Relaxed crystal structures

Sr3Pt2Zn3 (Cmcm), relaxed in r2SCAN:
{"group": "Cmcm", "cell": {"a": 4.399, "b": 11.295, "c": 15.839}, "sites": [["Sr", "4c", 0, 0.1383, 0.25], ["Sr", "8f", 0, 0.4299, 0.1042], ["Pt", "8f", 0, 0.2803, 0.6089], ["Zn", "4c", 0, 0.8332, 0.25], ["Zn", "8f", 0, 0.1615, 0.0357]]}

Pt2ZnIn2 (P-3m1), relaxed in r2SCAN:
{"group": "P-3m1", "cell": {"a": 4.384, "c": 5.581}, "sites": [["Pt", "2d", "1/3", "2/3", 0.1542], ["Zn", "1a", 0, 0, 0], ["In", "2d", "1/3", "2/3", 0.6504]]}

TiPtZn2 (Fm-3m), no spin, relaxed in r2SCAN:
{"group": "Fm-3m", "cell": {"a": 6.115}, "sites": [["Ti", "4a", 0, 0, 0], ["Pt", "4b", 0.5, 0.5, 0.5], ["Zn", "8c", 0.25, 0.25, 0.25]]}

TiPtZn2 (Fm-3m), relaxed in LDA:
{"group": "Fm-3m", "cell": {"a": 6.022}, "sites": [["Ti", "4a", 0, 0, 0], ["Pt", "4b", 0.5, 0.5, 0.5], ["Zn", "8c", 0.25, 0.25, 0.25]]}

Pt4Zn3Al (I4/mmm), relaxed in r2SCAN:
{"group": "I4/mmm", "cell": {"a": 4.025, "c": 14.002}, "sites": [["Pt", "8g", 0, 0.5, 0.1222], ["Zn", "2a", 0, 0, 0], ["Zn", "4e", 0, 0, 0.2484], ["Al", "2b", 0, 0, 0.5]]}

Pt5Zn6 (Immm), relaxed in r2SCAN:
{"group": "Immm", "cell": {"a": 4.352, "b": 5.772, "c": 13.043}, "sites": [["Pt", "2a", 0, 0, 0], ["Pt", "4i", 0, 0, 0.3305], ["Pt", "4j", 0.5, 0, 0.1607], ["Zn", "4h", 0, 0.2305, 0.5], ["Zn", "8l", 0, 0.2602, 0.1622]]}
